Relaxed crystal structures

Y2RuO7 (P4/mbm), relaxed in r2SCAN+rVV10:
{"group": "P4/mbm", "cell": {"a": 8.008, "c": 3.86}, "sites": [["Y", "4g", 0.1599, 0.6599, 0], ["Ru", "2b", 0, 0, 0.5], ["O", "2a", 0, 0, 0], ["O", "4g", 0.3695, 0.8695, 0], ["O", "8j", 0.053, 0.7743, 0.5]]}

Y2RuO7 (Cmcm), relaxed in r2SCAN+rVV10:
{"group": "Cmcm", "cell": {"a": 5.414, "b": 19.645, "c": 5.415}, "sites": [["Y", "4c", 0, 0.9389, 0.25], ["Y", "4c", 0, 0.5608, 0.25], ["Ru", "4c", 0, 0.1672, 0.25], ["O", "4c", 0, 0.2523, 0.25], ["O", "8e", 0.2503, 0, 0], ["O", "16h", 0.2252, 0.1394, 0.0248]]}

Y2RuO7 (Pmc21), relaxed in r2SCAN+rVV10:
{"group": "Pmc2_1", "cell": {"a": 14.604, "b": 8.625, "c": 8.54}, "sites": [["Y", "2a", 0, 0.0304, 0.0001], ["Y", "2a", 0, 0.3896, 0.3625], ["Y", "2b", 0.5, 0.0307, 0], ["Y", "2b", 0.5, 0.3944, 0.3663], ["Y", "4c", 0.2497, 0.115, 0.9701], ["Y", "4c", 0.2502, 0.4657, 0.3236], ["Ru", "4c", 0.1251, 0.249, 0.6638], ["Ru", "4c", 0.3748, 0.2486, 0.6646], ["O", "2a", 0, 0.1297, 0.2611], ["O", "2a", 0, 0.2238, 0.5852], ["O", "2a", 0, 0.251, 0.1456], ["O", "2b", 0.5, 0.1333, 0.258], ["O", "2b", 0.5, 0.2228, 0.5855], ["O", "2b", 0.5, 0.2536, 0.1467], ["O", "4c", 0.1012, 0.4448, 0.7519], ["O", "4c", 0.1047, 0.1535, 0.8567], ["O", "4c", 0.1453, 0.3394, 0.4642], ["O", "4c", 0.1485, 0.0494, 0.5772], ["O", "4c", 0.2344, 0.3683, 0.0667], ["O", "4c", 0.25, 0.2763, 0.743], ["O", "4c", 0.2938, 0.2692, 0.1622], ["O", "4c", 0.3516, 0.0556, 0.5713], ["O", "4c", 0.3561, 0.3508, 0.4747], ["O", "4c", 0.3942, 0.1479, 0.8562], ["O", "4c", 0.3995, 0.4407, 0.7618]]}

Y2RuO7 (P-1), relaxed in r2SCAN+rVV10:
{"group": "P-1", "cell": {"a": 7.521, "b": 7.401, "c": 19.799, "alpha": 86.11, "beta": 85.26, "gamma": 89.9}, "sites": [["Y", "2i", 0.4844, 0.2491, -0.0101], ["Y", "2i", 0.9798, 0.7449, 0.0105], ["Y", "2i", 0.1931, 0.9783, 0.128], ["Y", "2i", 0.2524, 0.477, 0.1288], ["Y", "2i", 0.448, 0.2, 0.2571], ["Y", "2i", 0.9567, 0.7061, 0.2703], ["Y", "2i", 0.9482, 0.2088, 0.257], ["Y", "2i", 0.4231, 0.6985, 0.2715], ["Ru", "2i", 0.7224, 0.9793, 0.1323], ["Ru", "2i", 0.7212, 0.4736, 0.1319], ["Ru", "2i", 0.1698, 0.9562, 0.3681], ["Ru", "2i", 0.674, 0.4271, 0.3609], ["O", "2i", 0.7128, 0.2207, 0.1649], ["O", "2i", 0.7295, 0.7325, 0.0996], ["O", "2i", 0.5477, 1.019, 0.0671], ["O", "2i", 0.5362, 0.4614, 0.0664], ["O", "2i", 0.9342, 0.0159, 0.0663], ["O", "2i", 0.9186, 0.4558, 0.065], ["O", "2i", 0.2373, 0.2401, 0.0562], ["O", "2i", 0.2369, 0.7396, 0.0608], ["O", "2i", 0.5317, 0.9333, 0.2013], ["O", "2i", 0.5043, 0.4861, 0.196], ["O", "2i", 0.9136, 0.9472, 0.1962], ["O", "2i", 0.893, 0.4924, 0.1976], ["O", "2i", 0.2118, 0.2149, 0.1942], ["O", "2i", 0.2068, 0.713, 0.2012], ["O", "2i", 0.4036, 0.9514, 0.3324], ["O", "2i", 0.9512, 0.9569, 0.3326], ["O", "2i", 0.1807, 0.188, 0.3297], ["O", "2i", 0.1728, 0.7174, 0.3441], ["O", "2i", 0.9147, 0.4335, 0.3342], ["O", "2i", 0.4448, 0.4284, 0.3345], ["O", "2i", 0.6792, 0.6649, 0.3255], ["O", "2i", 0.6847, 0.2114, 0.3186], ["O", "2i", 0.1537, 0.9576, 0.4521], ["O", "2i", 0.6563, 0.404, 0.445], ["O", "2i", 0.1589, 0.4434, 0.4531], ["O", "2i", 0.0612, 0.3223, 0.477], ["O", "2i", 0.6426, 0.9657, 0.4408], ["O", "2i", 0.5808, 0.8259, 0.4676]]}

Y2RuO7 (C2/m), relaxed in r2SCAN+rVV10:
{"group": "C2/m", "cell": {"a": 14.254, "b": 10.607, "c": 9.987, "beta": 133.49}, "sites": [["Y", "8j", 0.1067, 0.1843, 0.3978], ["Y", "8j", 0.2025, 0.3173, 0.8113], ["Ru", "4i", 0.1496, 0, 0.792], ["Ru", "4i", 0.3645, 0, 0.5233], ["O", "4i", 0.0208, 0, 0.3294], ["O", "4i", 0.2705, 0, 0.578], ["O", "4i", 0.3014, 0, 0.0223], ["O", "4i", 0.3409, 0, 0.32], ["O", "8j", 0.0132, 0.3735, 0.3438], ["O", "8j", 0.0551, 0.3525, 0.0743], ["O", "8j", 0.126, 0.1736, 0.893], ["O", "8j", 0.1459, 0.1271, 0.6608], ["O", "8j", 0.2446, 0.1732, 0.3678]]}

Y2RuO7 (Cm), relaxed in r2SCAN+rVV10:
{"group": "Cm", "cell": {"a": 7.203, "b": 10.429, "c": 30.535, "beta": 91.69}, "sites": [["Y", "2a", 0, 0, 0.157], ["Y", "2a", 0.0924, 0, 0.2719], ["Y", "2a", 0.0556, 0, 0.3897], ["Y", "2a", 0.0718, 0, 0.5079], ["Y", "2a", 0.1313, 0, 0.6268], ["Y", "2a", 0.1734, 0, 0.7451], ["Y", "4b", 0.3539, 0.219, 0.2084], ["Y", "4b", 0.7701, 0.2234, 0.3285], ["Y", "4b", 0.3808, 0.2229, 0.4485], ["Y", "4b", 0.8009, 0.2245, 0.5686], ["Y", "4b", 0.4172, 0.2246, 0.6886], ["Ru", "2a", 0.5587, 0, 0.1366], ["Ru", "2a", 0.5631, 0, 0.2664], ["Ru", "2a", 0.5759, 0, 0.3879], ["Ru", "2a", 0.5908, 0, 0.5087], ["Ru", "2a", 0.6091, 0, 0.6291], ["Ru", "2a", 0.6259, 0, 0.7496], ["Ru", "2a", 0.8702, 0, 0.8491], ["Ru", "2a", 0.0621, 0, 0.0522], ["O", "4b", 0.3806, 0.1218, 0.1403], ["O", "4b", 0.7356, 0.1201, 0.1601], ["O", "4b", 0.3657, 0.1282, 0.2777], ["O", "4b", 0.7419, 0.1321, 0.2587], ["O", "4b", 0.3902, 0.1301, 0.3791], ["O", "4b", 0.773, 0.1276, 0.3978], ["O", "4b", 0.4077, 0.1301, 0.5182], ["O", "4b", 0.7857, 0.1274, 0.4996], ["O", "4b", 0.4108, 0.128, 0.6195], ["O", "4b", 0.7914, 0.1307, 0.6386], ["O", "4b", 0.4254, 0.1213, 0.7554], ["O", "4b", 0.7843, 0.1286, 0.7374], ["O", "4b", 0.0749, 0.1327, 0.2091], ["O", "4b", 1.045, 0.1324, 0.329], ["O", "4b", 0.1069, 0.133, 0.4489], ["O", "4b", 1.0749, 0.1324, 0.5688], ["O", "4b", 0.1394, 0.1317, 0.6886], ["O", "2a", 0.4657, 0, 0.209], ["O", "2a", 0.654, 0, 0.3286], ["O", "2a", 0.501, 0, 0.4486], ["O", "2a", 0.6848, 0, 0.5687], ["O", "2a", 0.5204, 0, 0.6879], ["O", "2a", 0.6672, 0, 0.8146], ["O", "2a", 1.0465, 0, 0.8107], ["O", "4b", 0.8798, 0.1377, 0.8778], ["O", "2a", 0.6188, 0, 0.0839], ["O", "4b", 0.0298, 0.1276, 0.0866], ["O", "2a", 0.2799, 0, 0.0343], ["O", "2a", 0.9066, 0, 0.0101], ["O", "4b", 0.3441, 0.0579, 0.8772], ["O", "2a", 0.643, 0, 0.9413], ["O", "2a", 0.5292, 0, 0.9694], ["O", "4b", 0.7385, 0.2532, 0.9656], ["O", "4b", 0.6437, 0.2434, 0.9974]]}

Y2RuO7 (P-1), relaxed in r2SCAN+rVV10:
{"group": "P-1", "cell": {"a": 5.546, "b": 5.388, "c": 9.821, "alpha": 77.33, "beta": 94.08, "gamma": 95.66}, "sites": [["Y", "2i", 0.7068, 0.9245, 0.1497], ["Y", "2i", 0.2843, 0.3894, 0.1434], ["Ru", "2i", 0.2241, 0.8014, 0.3415], ["O", "2i", 0.2113, 0.6857, 0.512], ["O", "2i", 0.4612, 0.0695, 0.2884], ["O", "2i", 0.0189, 0.0554, 0.3009], ["O", "2i", 0.4623, 0.617, 0.2894], ["O", "2i", 0.0145, 0.6256, 0.2355], ["O", "2i", 0.5541, 0.2628, 0.005], ["O", "2i", 0.0559, 0.1026, 0.0312]]}

Y2RuO7 (P21), relaxed in r2SCAN+rVV10:
{"group": "P2_1", "cell": {"a": 7.395, "b": 7.513, "c": 20.321, "beta": 83.2}, "sites": [["Y", "2a", 0.7413, 0.9763, 0.0084], ["Y", "2a", 0.751, 0.512, 0.0119], ["Y", "2a", 0.9627, 0.2171, 0.1235], ["Y", "2a", 0.4607, 0.2744, 0.1275], ["Y", "2a", 0.1641, 0.5042, 0.2516], ["Y", "2a", 0.6697, 0.015, 0.2623], ["Y", "2a", 0.1736, 0.0032, 0.2496], ["Y", "2a", 0.6602, 0.482, 0.2667], ["Ru", "2a", 0.9609, 0.7483, 0.1293], ["Ru", "2a", 0.4554, 0.7477, 0.1285], ["Ru", "2a", 0.9067, 0.246, 0.359], ["Ru", "2a", 0.3766, 0.7551, 0.3524], ["O", "2a", 0.1983, 0.7469, 0.1615], ["O", "2a", 0.7193, 0.7487, 0.097], ["O", "2a", 0.0106, 0.5509, 0.0689], ["O", "2a", 0.4543, 0.543, 0.0667], ["O", "2a", 0.0053, 0.9413, 0.0624], ["O", "2a", 0.4442, 0.9196, 0.0605], ["O", "2a", 0.2356, 0.2402, 0.0548], ["O", "2a", 0.7299, 0.241, 0.0596], ["O", "2a", 0.9025, 0.5843, 0.1996], ["O", "2a", 0.4596, 0.5491, 0.193], ["O", "2a", 0.9214, 0.9583, 0.1893], ["O", "2a", 0.4654, 0.9452, 0.1894], ["O", "2a", 0.1866, 0.2559, 0.1896], ["O", "2a", 0.6891, 0.2536, 0.1966], ["O", "2a", 0.906, 0.4736, 0.3255], ["O", "2a", 0.9118, 0.0219, 0.3224], ["O", "2a", 0.1437, 0.2506, 0.3216], ["O", "2a", 0.6702, 0.2443, 0.3361], ["O", "2a", 0.3882, 0.9884, 0.3242], ["O", "2a", 0.3808, 0.5191, 0.3278], ["O", "2a", 0.6196, 0.7515, 0.3182], ["O", "2a", 0.1657, 0.7551, 0.3117], ["O", "2a", 0.8975, 0.2422, 0.441], ["O", "2a", 0.342, 0.7598, 0.4345], ["O", "2a", 0.4078, 0.175, 0.4579], ["O", "2a", 0.4065, 0.3354, 0.4595], ["O", "2a", 0.8928, 0.6641, 0.4504], ["O", "2a", 0.895, 0.8244, 0.448]]}

Y2RuO7 (P-1), relaxed in r2SCAN+rVV10:
{"group": "P-1", "cell": {"a": 6.271, "b": 7.394, "c": 10.891, "alpha": 89.07, "beta": 77.88, "gamma": 89.87}, "sites": [["Y", "2i", 0.0193, 0.1158, 0.3065], ["Y", "2i", 0.0796, 0.3825, 0.7067], ["Y", "2i", 0.2216, 0.8721, 0.0243], ["Y", "2i", 0.2312, 0.3762, 0.0283], ["Ru", "2i", 0.4845, 0.3681, 0.2684], ["Ru", "2i", 0.4892, 0.8701, 0.2616], ["O", "2i", 0.0101, 0.6244, 0.0906], ["O", "2i", 0.0367, 0.1224, 0.0986], ["O", "2i", 0.1293, 0.3157, 0.4804], ["O", "2i", 0.1799, 0.9378, 0.4787], ["O", "2i", 0.1899, 0.4051, 0.2427], ["O", "2i", 0.1911, 0.8331, 0.2431], ["O", "2i", 0.2338, 0.0961, 0.705], ["O", "2i", 0.2433, 0.6693, 0.6897], ["O", "2i", 0.3309, 0.3808, 0.4554], ["O", "2i", 0.3676, 0.8563, 0.4473], ["O", "2i", 0.408, 0.1193, 0.2695], ["O", "2i", 0.4191, 0.6303, 0.9134], ["O", "2i", 0.4262, 0.1243, 0.9192], ["O", "2i", 0.4423, 0.3818, 0.7321]]}
